Relaxed surfaces of PtAu4 (R-3m)

Miller indices refer to the conventional cell with roughly a = 2.9 Å, c = 35.7 Å. A slab's termination, or an adsorbate's site, needn't be the most stable one. Unless it was free, the lattice is the bulk crystal's, which may come from another functional.

A (0001) slab (4 Au and 1 Pt atoms), relaxed in r2SCAN:
5
Lattice="2.8766 0 0 -1.4383 2.4912 0 0 0 23.6616" pbc="T T F"
Au 0 0 7.12
Au 1.438 0.83 9.526
Pt 0 1.661 11.831
Au 0 0 14.135
Au 1.438 0.83 16.542

A (01-15) slab (24 Au and 6 Pt atoms), relaxed in r2SCAN:
30
Lattice="2.8766 0 0 1.4383 12.5721 0 0 0 26.014" pbc="T T F"
Au 2.877 3.314 7.009
Au 1.438 5.912 6.97
Au 2.877 8.455 7.016
Au 1.438 0.73 7.079
Pt 1.438 10.846 7.393
Au 1.438 2.546 9.429
Au 2.877 5.108 9.375
Au 1.438 7.644 9.403
Au 2.877 0.026 9.561
Pt 2.877 10.074 9.635
Au 2.877 6.82 11.745
Au 2.877 1.73 11.848
Au 1.438 4.275 11.753
Pt 1.438 9.28 11.878
Au 2.877 11.764 11.926
Au 1.438 5.976 14.088
Pt 2.877 8.459 14.136
Au 2.877 3.437 14.166
Au 1.438 0.892 14.261
Au 1.438 10.92 14.269
Pt 1.438 7.666 16.379
Au 2.877 5.142 16.453
Au 2.877 0.06 16.639
Au 1.438 2.621 16.585
Au 2.877 10.096 16.611
Pt 2.877 6.894 18.621
Au 1.438 4.437 18.935
Au 2.877 1.853 19.005
Au 1.438 9.285 18.998
Au 2.877 11.828 19.044

A (01-12) slab (24 Au and 6 Pt atoms), relaxed in r2SCAN:
30
Lattice="2.8766 0 0 0 11.9824 0 0 0 28.5366" pbc="T T F"
Au 0 3.582 7.22
Au 1.438 1.193 7.569
Au 1.438 8.622 8.384
Pt 0 10.981 8.44
Au 0 6.217 8.674
Au 1.438 3.881 9.606
Au 0 1.354 10.138
Pt 1.438 10.886 10.767
Au 0 8.471 10.915
Au 1.438 6.056 11.427
Au 0 3.538 12.059
Au 1.438 1.065 12.64
Pt 0 10.608 13.093
Au 1.438 8.172 13.409
Au 0 5.683 13.962
Au 1.438 3.192 14.574
Au 0 0.702 15.128
Pt 1.438 10.25 15.443
Au 0 7.81 15.897
Au 1.438 5.337 16.478
Au 0 2.819 17.11
Au 1.438 0.404 17.621
Pt 0 9.971 17.769
Au 1.438 7.521 18.399
Au 0 4.994 18.931
Au 1.438 2.658 19.863
Pt 1.438 9.876 20.097
Au 0 0.253 20.153
Au 0 7.682 20.968
Au 1.438 5.293 21.317

A (01-18) slab (24 Au and 6 Pt atoms), relaxed in r2SCAN:
30
Lattice="2.8766 0 0 0 13.5997 0 0 0 26.8025" pbc="T T F"
Au 0 6.593 7.178
Au 1.438 8.986 7.517
Pt 0 11.195 8.296
Au 1.438 13.567 8.33
Au 0 2.38 8.612
Au 1.438 4.85 8.877
Au 0 7.608 9.741
Pt 1.438 9.984 10.358
Au 0 12.461 10.749
Au 1.438 1.332 10.981
Au 0 3.853 11.211
Au 1.438 6.302 11.766
Pt 0 8.737 12.385
Au 1.438 11.184 12.921
Au 0 0.068 13.298
Au 1.438 2.58 13.504
Au 0 5.064 13.881
Pt 1.438 7.51 14.417
Au 0 9.946 15.037
Au 1.438 12.394 15.592
Au 0 1.315 15.822
Au 1.438 3.786 16.053
Pt 0 6.263 16.444
Au 1.438 8.639 17.062
Au 0 11.398 17.925
Au 1.438 0.267 18.19
Au 0 2.68 18.472
Pt 1.438 5.053 18.506
Au 0 7.261 19.286
Au 1.438 9.654 19.625
